Relaxed structures from a DFT study of As on Ge's site at the coherent twin boundary on (111) in Ge (Fd-3m)

They can include metastable forms, forms that only their symmetry keeps from distorting, and reference structures, such as a clean host or a free molecule. Many lattices were held, and may come from another functional. Learned potentials proposed many of the starting structures, and made any amorphous part.

A periodic cell with the fault and a point defect at one site (1 As and 239 Ge atoms), relaxed in r2SCAN:
240
Lattice="12.0491 -6.9566 0 0 13.9131 0 0 0 32.8123" pbc="T T T"
Ge 4.025 -0.006 2.438
Ge 8.036 -0.001 2.443
Ge 2.009 3.487 2.438
Ge 6.027 3.479 2.45
Ge 10.04 3.475 2.443
Ge -0.001 6.958 2.443
Ge 4.018 6.958 2.443
Ge 8.031 6.956 2.443
Ge 12.041 6.951 2.438
Ge 2.009 10.432 2.45
Ge 6.027 10.432 2.443
Ge 10.04 -3.478 2.45
Ge 2.009 -1.149 3.248
Ge 0.01 2.313 3.249
Ge 4.007 2.313 3.248
Ge 6.031 -1.163 3.26
Ge 10.044 -1.159 3.265
Ge 8.033 2.316 3.265
Ge 12.047 2.32 3.265
Ge 2.009 5.803 3.26
Ge 6.023 5.798 3.265
Ge 10.035 5.793 3.26
Ge 4.019 9.276 3.265
Ge 8.034 9.272 3.265
Ge 8.037 -4.637 5.72
Ge 12.01 -4.615 5.71
Ge 6.035 -1.165 5.714
Ge 10.042 -1.163 5.72
Ge 4.057 2.341 5.711
Ge 8.031 2.319 5.72
Ge 2.009 5.807 5.714
Ge 6.025 5.793 5.72
Ge 10.032 5.791 5.714
Ge 0.004 9.277 5.72
Ge 4.015 9.277 5.72
Ge 2.01 12.707 5.711
As 2.009 1.159 6.542
Ge 10.042 1.159 6.548
Ge 6.025 8.115 6.548
Ge 4.037 -2.319 6.559
Ge 8.038 -2.322 6.551
Ge 6.035 1.141 6.559
Ge 8.029 4.634 6.551
Ge 12.03 4.638 6.559
Ge 0.012 4.654 6.559
Ge 4.006 4.654 6.559
Ge 2.009 8.121 6.551
Ge 10.032 8.097 6.559
Ge 4.028 -2.325 9.033
Ge 8.034 -2.32 9.028
Ge 6.036 1.153 9.034
Ge 10.042 1.159 9.026
Ge 0.001 4.649 9.033
Ge 4.017 4.649 9.033
Ge 8.033 4.637 9.029
Ge 12.039 4.631 9.034
Ge 2.009 8.117 9.028
Ge 6.025 8.116 9.026
Ge 10.031 8.11 9.033
Ge 2.008 1.159 9.07
Ge 12.031 -4.627 9.84
Ge 4.036 2.329 9.84
Ge 2.009 12.732 9.84
Ge 8.028 -4.636 9.851
Ge 6.03 -1.162 9.857
Ge 10.037 -1.156 9.851
Ge 8.039 2.321 9.851
Ge 2.009 5.802 9.857
Ge 6.03 5.8 9.851
Ge 10.037 5.795 9.856
Ge 0 9.27 9.851
Ge 4.018 9.27 9.851
Ge 8.033 -4.639 12.306
Ge 2.009 -1.154 12.303
Ge 6.028 -1.161 12.312
Ge 10.042 -1.159 12.306
Ge 0.005 2.316 12.303
Ge 4.013 2.316 12.303
Ge 8.034 2.318 12.306
Ge 2.009 5.8 12.312
Ge 6.025 5.798 12.306
Ge 10.039 5.796 12.311
Ge 0 9.276 12.306
Ge 4.018 9.275 12.306
Ge 6.026 -3.48 13.125
Ge 10.043 -3.479 13.118
Ge -0.001 -0.001 13.121
Ge 4.019 -0.001 13.122
Ge 8.035 0 13.126
Ge 2.009 3.48 13.122
Ge 6.024 3.478 13.118
Ge 10.041 3.477 13.125
Ge 0 6.958 13.125
Ge 4.018 6.958 13.125
Ge 8.032 6.957 13.125
Ge 2.009 10.436 13.118
Ge 6.026 -3.479 15.583
Ge 10.044 -3.479 15.579
Ge 0.001 0 15.581
Ge 4.016 0 15.582
Ge 8.034 0 15.584
Ge 2.009 3.477 15.582
Ge 6.023 3.477 15.579
Ge 10.041 3.478 15.583
Ge 0 6.957 15.583
Ge 4.017 6.957 15.583
Ge 8.033 6.957 15.583
Ge 2.009 10.437 15.579
Ge 10.042 -5.798 16.398
Ge 4.017 -2.319 16.398
Ge 8.035 -2.319 16.398
Ge 2.009 1.159 16.4
Ge 6.025 1.159 16.399
Ge 10.042 1.16 16.402
Ge 0.001 4.638 16.398
Ge 4.017 4.638 16.399
Ge 8.032 4.637 16.398
Ge 2.009 8.117 16.398
Ge 6.025 8.116 16.401
Ge 0.001 11.595 16.398
Ge 10.041 -5.797 18.858
Ge 4.017 -2.318 18.858
Ge 8.034 -2.319 18.857
Ge 2.008 1.16 18.859
Ge 6.025 1.159 18.858
Ge 10.041 1.16 18.86
Ge 0.001 4.638 18.858
Ge 4.016 4.638 18.858
Ge 8.032 4.637 18.857
Ge 2.008 8.117 18.857
Ge 6.025 8.116 18.86
Ge 0 11.595 18.858
Ge 8.034 -4.638 19.674
Ge 2.009 -1.159 19.675
Ge 6.025 -1.16 19.674
Ge 10.041 -1.16 19.674
Ge 0 2.319 19.675
Ge 4.017 2.319 19.675
Ge 8.033 2.319 19.674
Ge 2.008 5.798 19.674
Ge 6.025 5.797 19.674
Ge 10.041 5.797 19.674
Ge 0.001 9.276 19.674
Ge 4.016 9.276 19.674
Ge 8.033 -4.637 22.13
Ge 2.008 -1.159 22.131
Ge 6.024 -1.159 22.13
Ge 10.04 -1.159 22.13
Ge 0 2.32 22.131
Ge 4.016 2.319 22.131
Ge 8.032 2.319 22.13
Ge 2.008 5.798 22.13
Ge 6.024 5.798 22.13
Ge 10.04 5.798 22.13
Ge 0 9.276 22.13
Ge 4.016 9.276 22.13
Ge 6.024 -3.478 22.948
Ge 10.04 -3.478 22.949
Ge 0 0.001 22.949
Ge 4.016 0.001 22.949
Ge 8.033 0.001 22.949
Ge 2.008 3.479 22.949
Ge 6.024 3.479 22.949
Ge 10.04 3.478 22.949
Ge -0.001 6.957 22.948
Ge 4.016 6.957 22.949
Ge 8.032 6.957 22.949
Ge 2.008 10.435 22.949
Ge 6.024 -3.478 25.428
Ge 10.04 -3.478 25.429
Ge -0.001 0.001 25.428
Ge 4.015 0.001 25.429
Ge 8.032 0.001 25.428
Ge 2.007 3.479 25.429
Ge 6.024 3.479 25.428
Ge 10.04 3.479 25.428
Ge -0.001 6.957 25.427
Ge 4.016 6.957 25.428
Ge 8.032 6.957 25.428
Ge 2.007 10.435 25.429
Ge 8.032 -4.637 26.246
Ge 2.007 -1.159 26.247
Ge 6.024 -1.159 26.247
Ge 10.04 -1.159 26.246
Ge -0.001 2.32 26.247
Ge 4.015 2.319 26.247
Ge 8.032 2.32 26.246
Ge 2.007 5.798 26.246
Ge 6.024 5.798 26.246
Ge 10.039 5.797 26.247
Ge -0.001 9.276 26.246
Ge 4.015 9.276 26.246
Ge 8.032 -4.637 28.703
Ge 2.008 -1.16 28.703
Ge 6.025 -1.16 28.704
Ge 10.04 -1.159 28.703
Ge -0.001 2.319 28.703
Ge 4.016 2.319 28.703
Ge 8.032 2.319 28.703
Ge 2.008 5.798 28.704
Ge 6.024 5.797 28.703
Ge 10.04 5.797 28.704
Ge 0 9.275 28.703
Ge 4.016 9.275 28.703
Ge 10.04 -5.797 29.519
Ge 4.016 -2.319 29.519
Ge 8.034 -2.319 29.521
Ge 2.008 1.16 29.518
Ge 6.025 1.159 29.519
Ge 10.041 1.16 29.518
Ge 0 4.638 29.519
Ge 4.016 4.638 29.519
Ge 8.031 4.637 29.521
Ge 2.008 8.117 29.521
Ge 6.024 8.116 29.518
Ge -0.001 11.594 29.519
Ge 4.018 -2.32 31.978
Ge 8.035 -2.32 31.982
Ge 2.008 1.159 31.978
Ge 6.027 1.158 31.978
Ge 10.041 1.159 31.977
Ge 0 4.639 31.978
Ge 4.017 4.639 31.978
Ge 8.031 4.636 31.981
Ge 2.008 8.118 31.981
Ge 6.025 8.116 31.977
Ge 10.039 8.115 31.978
Ge -0.001 11.593 31.978
Ge 6.026 -3.48 32.796
Ge 10.045 -3.48 32.8
Ge -0.001 -0.001 32.791
Ge 4.017 -0.001 32.791
Ge 8.035 -0.001 32.796
Ge 2.008 3.479 32.791
Ge 6.021 3.476 32.799
Ge 10.04 3.477 32.796
Ge 0 6.958 32.796
Ge 4.017 6.958 32.796
Ge 8.031 6.956 32.796
Ge 2.008 10.438 32.799

A periodic cell with the fault and a point defect at one site (1 As and 239 Ge atoms), relaxed in r2SCAN:
240
Lattice="12.0491 -6.9566 0 0 13.9131 0 0 0 32.8123" pbc="T T T"
Ge 10.036 -3.476 2.442
Ge 4.017 -0.021 2.45
Ge 8.038 -0.003 2.44
Ge 12.045 0.004 2.442
Ge 6.044 3.489 2.45
Ge 10.047 3.48 2.442
Ge 4.017 6.961 2.44
Ge 8.038 6.96 2.442
Ge 12.046 6.954 2.44
Ge 2.008 10.429 2.442
Ge 6.026 10.429 2.442
Ge 1.991 3.489 2.45
Ge 4.017 2.319 3.221
Ge 8.034 -4.638 3.268
Ge 12.041 -4.642 3.258
Ge 6.034 -1.165 3.258
Ge 10.043 -1.16 3.264
Ge 8.043 2.314 3.258
Ge 2.008 5.807 3.258
Ge 6.026 5.807 3.258
Ge 10.041 5.796 3.264
Ge 0.001 9.275 3.268
Ge 4.017 9.276 3.264
Ge 2.001 12.748 3.258
Ge 8.033 -4.638 5.725
Ge 12.041 -4.62 5.711
Ge 6.015 -1.176 5.712
Ge 10.035 -1.156 5.719
As 4.017 2.319 5.727
Ge 8.043 2.336 5.711
Ge 1.989 5.796 5.711
Ge 6.045 5.796 5.711
Ge 10.048 5.8 5.719
Ge 0.001 9.275 5.725
Ge 4.017 9.268 5.719
Ge 2.02 12.737 5.711
Ge 10.046 -5.799 6.551
Ge 8.032 -2.314 6.551
Ge 12.039 -2.313 6.554
Ge 1.969 1.136 6.561
Ge 6.065 1.136 6.561
Ge 10.037 1.158 6.551
Ge 8.044 4.643 6.554
Ge 4.017 4.684 6.561
Ge 2.013 8.112 6.551
Ge 6.022 8.112 6.551
Ge 0.002 11.599 6.551
Ge 4.017 11.582 6.554
Ge 10.042 -5.798 9.028
Ge 8.034 -2.318 9.028
Ge 12.047 -2.317 9.032
Ge 2.011 1.16 9.042
Ge 6.023 1.16 9.042
Ge 10.041 1.158 9.028
Ge 4.017 4.635 9.042
Ge 8.036 4.639 9.032
Ge 2.01 8.116 9.028
Ge 6.024 8.115 9.028
Ge 0 11.595 9.028
Ge 4.017 11.59 9.032
Ge 8.033 -4.638 9.846
Ge 12.046 -4.635 9.849
Ge 6.025 -1.165 9.849
Ge 8.038 2.322 9.849
Ge 2.004 5.799 9.849
Ge 6.03 5.799 9.849
Ge 0.001 9.275 9.846
Ge 2.01 12.748 9.849
Ge 10.039 -1.159 9.851
Ge 4.017 2.318 9.856
Ge 10.044 5.798 9.851
Ge 4.017 9.272 9.851
Ge 8.033 -4.638 12.303
Ge 2.009 -1.159 12.307
Ge 6.026 -1.159 12.307
Ge 10.042 -1.16 12.307
Ge 0.001 2.318 12.307
Ge 4.017 2.318 12.314
Ge 8.033 2.318 12.307
Ge 2.01 5.797 12.307
Ge 6.024 5.797 12.307
Ge 10.041 5.797 12.307
Ge 0.001 9.275 12.303
Ge 4.017 9.276 12.307
Ge 6.026 -3.479 13.121
Ge 10.041 -3.479 13.122
Ge 0 -0.001 13.123
Ge 4.017 -0.002 13.124
Ge 8.034 -0.001 13.124
Ge 2.007 3.479 13.124
Ge 6.027 3.479 13.124
Ge 10.042 3.478 13.122
Ge 0.001 6.957 13.121
Ge 4.017 6.957 13.124
Ge 8.033 6.957 13.122
Ge 2.008 10.435 13.122
Ge 6.025 -3.478 15.581
Ge 10.041 -3.479 15.581
Ge 0 0 15.582
Ge 4.017 0 15.583
Ge 8.033 0 15.583
Ge 2.009 3.478 15.583
Ge 6.025 3.478 15.583
Ge 10.041 3.478 15.581
Ge 0.001 6.957 15.58
Ge 4.017 6.957 15.583
Ge 8.032 6.957 15.581
Ge 2.008 10.435 15.581
Ge 10.041 -5.797 16.399
Ge 4.017 -2.319 16.398
Ge 8.034 -2.319 16.399
Ge 2.008 1.159 16.4
Ge 6.025 1.159 16.4
Ge 10.042 1.159 16.399
Ge 0 4.638 16.398
Ge 4.017 4.638 16.4
Ge 8.033 4.638 16.398
Ge 2.009 8.117 16.399
Ge 6.025 8.116 16.399
Ge 0 11.594 16.399
Ge 10.041 -5.797 18.858
Ge 4.016 -2.319 18.858
Ge 8.033 -2.319 18.858
Ge 2.008 1.16 18.859
Ge 6.025 1.16 18.859
Ge 10.041 1.16 18.858
Ge 0 4.638 18.857
Ge 4.016 4.638 18.859
Ge 8.033 4.638 18.858
Ge 2.008 8.117 18.858
Ge 6.024 8.117 18.858
Ge 0 11.595 18.858
Ge 8.033 -4.637 19.675
Ge 2.008 -1.159 19.674
Ge 6.024 -1.159 19.674
Ge 10.041 -1.159 19.674
Ge 0 2.319 19.674
Ge 4.016 2.319 19.674
Ge 8.033 2.319 19.674
Ge 2.008 5.798 19.674
Ge 6.025 5.798 19.674
Ge 10.041 5.797 19.674
Ge 0 9.276 19.675
Ge 4.016 9.276 19.675
Ge 8.032 -4.637 22.131
Ge 2.008 -1.159 22.13
Ge 6.024 -1.159 22.131
Ge 10.04 -1.159 22.131
Ge -0.001 2.32 22.13
Ge 4.015 2.319 22.13
Ge 8.032 2.32 22.13
Ge 2.007 5.798 22.13
Ge 6.024 5.798 22.13
Ge 10.04 5.798 22.13
Ge -0.001 9.276 22.131
Ge 4.016 9.276 22.131
Ge 6.024 -3.478 22.949
Ge 10.04 -3.477 22.949
Ge -0.001 0.001 22.948
Ge 4.016 0.001 22.948
Ge 8.032 0.001 22.949
Ge 2.007 3.479 22.948
Ge 6.024 3.479 22.948
Ge 10.04 3.479 22.949
Ge -0.001 6.957 22.949
Ge 4.016 6.957 22.949
Ge 8.032 6.957 22.949
Ge 2.008 10.435 22.949
Ge 6.024 -3.477 25.428
Ge 10.04 -3.477 25.428
Ge -0.001 0.001 25.428
Ge 4.015 0.001 25.428
Ge 8.032 0.001 25.429
Ge 2.007 3.479 25.428
Ge 6.024 3.479 25.427
Ge 10.04 3.479 25.428
Ge -0.001 6.957 25.428
Ge 4.016 6.958 25.429
Ge 8.032 6.957 25.428
Ge 2.008 10.435 25.429
Ge 8.032 -4.637 26.246
Ge 2.007 -1.159 26.247
Ge 6.023 -1.158 26.247
Ge 10.04 -1.159 26.248
Ge -0.001 2.32 26.246
Ge 4.015 2.32 26.245
Ge 8.032 2.32 26.247
Ge 2.007 5.798 26.246
Ge 6.024 5.798 26.247
Ge 10.04 5.798 26.247
Ge -0.001 9.276 26.246
Ge 4.016 9.277 26.248
Ge 8.032 -4.637 28.702
Ge 2.008 -1.159 28.703
Ge 6.024 -1.159 28.703
Ge 10.042 -1.159 28.705
Ge 0 2.319 28.703
Ge 4.016 2.319 28.702
Ge 8.032 2.319 28.703
Ge 2.008 5.798 28.703
Ge 6.024 5.798 28.703
Ge 10.04 5.797 28.704
Ge 0 9.276 28.702
Ge 4.016 9.277 28.705
Ge 10.04 -5.797 29.518
Ge 4.016 -2.316 29.522
Ge 8.033 -2.319 29.519
Ge 2.008 1.16 29.519
Ge 6.024 1.16 29.518
Ge 10.041 1.16 29.518
Ge 0.001 4.637 29.522
Ge 4.016 4.638 29.518
Ge 8.031 4.637 29.522
Ge 2.008 8.117 29.519
Ge 6.024 8.117 29.519
Ge -0.001 11.595 29.519
Ge 10.04 -5.797 31.977
Ge 4.017 -2.318 31.984
Ge 8.034 -2.319 31.977
Ge 2.007 1.159 31.979
Ge 6.027 1.158 31.978
Ge 10.042 1.16 31.977
Ge 0.001 4.637 31.984
Ge 4.017 4.64 31.978
Ge 8.032 4.638 31.983
Ge 2.008 8.117 31.977
Ge 6.025 8.117 31.977
Ge 0 11.594 31.977
Ge 6.026 -3.478 32.796
Ge 10.041 -3.479 32.796
Ge 4.017 0.006 32.797
Ge 8.035 -0.001 32.794
Ge 2.014 3.476 32.798
Ge 6.02 3.476 32.797
Ge 10.042 3.478 32.796
Ge 0.001 6.958 32.796
Ge 4.017 6.959 32.794
Ge 8.032 6.958 32.796
Ge 12.048 6.956 32.794
Ge 2.007 10.435 32.796

A periodic cell with the fault and a point defect at one site (1 As and 239 Ge atoms), relaxed in r2SCAN:
240
Lattice="12.0491 -6.9566 0 0 13.9131 0 0 0 32.8123" pbc="T T T"
Ge 6.023 -3.477 2.444
Ge 10.044 -3.476 2.444
Ge 4.017 -0.046 2.434
Ge 8.042 -0.005 2.439
Ge 1.969 3.501 2.434
Ge 6.064 3.501 2.434
Ge 10.039 3.48 2.444
Ge 0 6.954 2.444
Ge 4.017 6.967 2.439
Ge 8.033 6.954 2.444
Ge 12.04 6.951 2.439
Ge 2.011 10.436 2.444
Ge 12.039 -4.655 3.28
Ge 8.034 -4.637 3.271
Ge 6.044 -1.159 3.28
Ge 10.046 -1.162 3.272
As 4.017 2.319 3.268
Ge 8.043 2.302 3.28
Ge 2.018 5.814 3.28
Ge 6.016 5.815 3.28
Ge 10.036 5.794 3.272
Ge 0 9.276 3.271
Ge 4.017 9.281 3.272
Ge 1.989 12.753 3.28
Ge 8.033 -4.638 5.727
Ge 12.04 -4.633 5.733
Ge 6.026 -1.17 5.733
Ge 10.04 -1.158 5.727
Ge 8.043 2.323 5.733
Ge 2 5.803 5.733
Ge 6.034 5.803 5.733
Ge 10.043 5.798 5.727
Ge 0.001 9.276 5.727
Ge 4.017 9.273 5.727
Ge 2.008 12.743 5.733
Ge 4.017 2.319 5.77
Ge 1.989 1.148 6.542
Ge 6.045 1.148 6.543
Ge 4.017 4.66 6.543
Ge 8.038 -2.321 6.552
Ge 12.045 -2.316 6.553
Ge 10.046 1.157 6.552
Ge 8.038 4.64 6.554
Ge 12.045 4.635 6.552
Ge 2.009 8.121 6.552
Ge 6.025 8.121 6.553
Ge 10.037 8.113 6.552
Ge 4.017 11.589 6.553
Ge 10.041 -5.798 9.031
Ge 4.017 -2.32 9.031
Ge 8.034 -2.319 9.031
Ge 2.011 1.161 9.027
Ge 6.022 1.16 9.028
Ge 10.041 1.159 9.031
Ge -0.001 4.638 9.032
Ge 4.016 4.635 9.028
Ge 8.034 4.638 9.032
Ge 2.009 8.117 9.031
Ge 6.024 8.116 9.031
Ge 0 11.594 9.031
Ge 8.033 -4.638 9.849
Ge 2.009 -1.159 9.845
Ge 6.025 -1.16 9.846
Ge 10.04 -1.159 9.85
Ge 0 2.319 9.846
Ge 4.017 2.319 9.849
Ge 8.033 2.318 9.846
Ge 2.009 5.798 9.846
Ge 6.025 5.797 9.846
Ge 10.042 5.797 9.85
Ge 0 9.275 9.849
Ge 4.017 9.274 9.85
Ge 8.033 -4.638 12.305
Ge 2.008 -1.158 12.303
Ge 6.025 -1.158 12.303
Ge 10.041 -1.16 12.306
Ge 0.001 2.318 12.303
Ge 4.016 2.319 12.307
Ge 8.032 2.318 12.303
Ge 2.01 5.797 12.303
Ge 6.023 5.797 12.303
Ge 10.041 5.797 12.305
Ge 0 9.276 12.305
Ge 4.016 9.276 12.306
Ge 6.025 -3.478 13.12
Ge 10.042 -3.479 13.12
Ge 0 0 13.12
Ge 4.017 0 13.121
Ge 8.033 0 13.121
Ge 2.008 3.478 13.121
Ge 6.025 3.478 13.12
Ge 10.04 3.477 13.12
Ge 0.001 6.956 13.12
Ge 4.017 6.957 13.121
Ge 8.032 6.956 13.12
Ge 2.008 10.436 13.12
Ge 6.025 -3.478 15.579
Ge 10.041 -3.479 15.579
Ge 0 0 15.579
Ge 4.016 0 15.58
Ge 8.033 0 15.58
Ge 2.008 3.478 15.58
Ge 6.024 3.478 15.58
Ge 10.041 3.478 15.579
Ge 0.001 6.956 15.579
Ge 4.016 6.956 15.58
Ge 8.032 6.956 15.579
Ge 2.008 10.435 15.579
Ge 10.041 -5.798 16.397
Ge 4.016 -2.319 16.397
Ge 8.033 -2.319 16.397
Ge 2.008 1.159 16.397
Ge 6.025 1.159 16.397
Ge 10.041 1.159 16.397
Ge 0 4.638 16.397
Ge 4.016 4.638 16.398
Ge 8.033 4.637 16.397
Ge 2.008 8.116 16.397
Ge 6.025 8.116 16.397
Ge 0 11.594 16.397
Ge 10.041 -5.797 18.856
Ge 4.016 -2.319 18.856
Ge 8.033 -2.319 18.856
Ge 2.008 1.159 18.856
Ge 6.025 1.159 18.857
Ge 10.041 1.159 18.856
Ge 0 4.638 18.856
Ge 4.016 4.638 18.857
Ge 8.033 4.638 18.856
Ge 2.008 8.116 18.856
Ge 6.024 8.116 18.856
Ge 0 11.594 18.856
Ge 8.033 -4.638 19.673
Ge 2.008 -1.16 19.673
Ge 6.025 -1.159 19.673
Ge 10.041 -1.159 19.673
Ge 0 2.319 19.673
Ge 4.016 2.319 19.673
Ge 8.033 2.319 19.673
Ge 2.008 5.797 19.673
Ge 6.024 5.797 19.673
Ge 10.041 5.797 19.672
Ge 0 9.275 19.673
Ge 4.016 9.275 19.673
Ge 8.033 -4.638 22.129
Ge 2.008 -1.16 22.129
Ge 6.025 -1.16 22.129
Ge 10.041 -1.159 22.129
Ge -0.001 2.319 22.129
Ge 4.016 2.319 22.129
Ge 8.033 2.319 22.129
Ge 2.008 5.797 22.129
Ge 6.024 5.798 22.129
Ge 10.041 5.797 22.128
Ge 0 9.275 22.129
Ge 4.016 9.275 22.129
Ge 6.024 -3.478 22.947
Ge 10.041 -3.478 22.947
Ge 0 0 22.947
Ge 4.016 0 22.947
Ge 8.033 0 22.947
Ge 2.008 3.478 22.947
Ge 6.024 3.478 22.946
Ge 10.041 3.479 22.947
Ge 0 6.957 22.947
Ge 4.016 6.957 22.947
Ge 8.033 6.957 22.947
Ge 2.008 10.435 22.947
Ge 6.024 -3.479 25.426
Ge 10.04 -3.478 25.426
Ge -0.001 0 25.427
Ge 4.016 0 25.426
Ge 8.033 0 25.427
Ge 2.008 3.478 25.426
Ge 6.025 3.479 25.426
Ge 10.041 3.479 25.426
Ge -0.001 6.957 25.426
Ge 4.016 6.957 25.427
Ge 8.033 6.957 25.426
Ge 2.008 10.434 25.426
Ge 8.033 -4.638 26.244
Ge 2.008 -1.16 26.244
Ge 6.025 -1.16 26.244
Ge 10.042 -1.16 26.246
Ge -0.001 2.319 26.244
Ge 4.016 2.319 26.242
Ge 8.033 2.319 26.244
Ge 2.008 5.797 26.244
Ge 6.025 5.798 26.244
Ge 10.04 5.797 26.246
Ge 0 9.275 26.244
Ge 4.016 9.276 26.246
Ge 8.033 -4.637 28.7
Ge 12.048 -4.638 28.7
Ge 6.026 -1.161 28.701
Ge 10.043 -1.16 28.704
Ge 4.017 2.319 28.699
Ge 8.035 2.319 28.7
Ge 2.008 5.799 28.701
Ge 6.025 5.799 28.701
Ge 10.039 5.796 28.704
Ge 0 9.276 28.7
Ge 4.017 9.277 28.704
Ge 2.008 12.752 28.7
Ge 10.04 -5.797 29.517
Ge 4.017 -2.315 29.521
Ge 8.034 -2.319 29.518
Ge 2.008 1.159 29.512
Ge 6.026 1.159 29.512
Ge 10.042 1.159 29.518
Ge 0.003 4.636 29.521
Ge 4.017 4.639 29.512
Ge 8.03 4.636 29.521
Ge 2.008 8.117 29.518
Ge 6.025 8.117 29.518
Ge -0.001 11.594 29.518
Ge 10.039 -5.797 31.976
Ge 4.017 -2.32 31.984
Ge 8.035 -2.32 31.977
Ge 2 1.155 31.972
Ge 6.033 1.155 31.971
Ge 10.044 1.159 31.977
Ge -0.001 4.639 31.984
Ge 4.017 4.647 31.971
Ge 8.035 4.639 31.984
Ge 2.008 8.118 31.977
Ge 6.026 8.118 31.977
Ge -0.001 11.592 31.976
Ge 6.027 -3.477 32.798
Ge 10.041 -3.481 32.798
Ge 4.017 0.011 32.783
Ge 8.039 -0.003 32.794
Ge 2.018 3.473 32.782
Ge 6.015 3.473 32.783
Ge 10.041 3.476 32.798
Ge 0.003 6.958 32.798
Ge 4.017 6.963 32.794
Ge 8.031 6.958 32.798
Ge 12.044 6.954 32.794
Ge 2.006 10.436 32.798
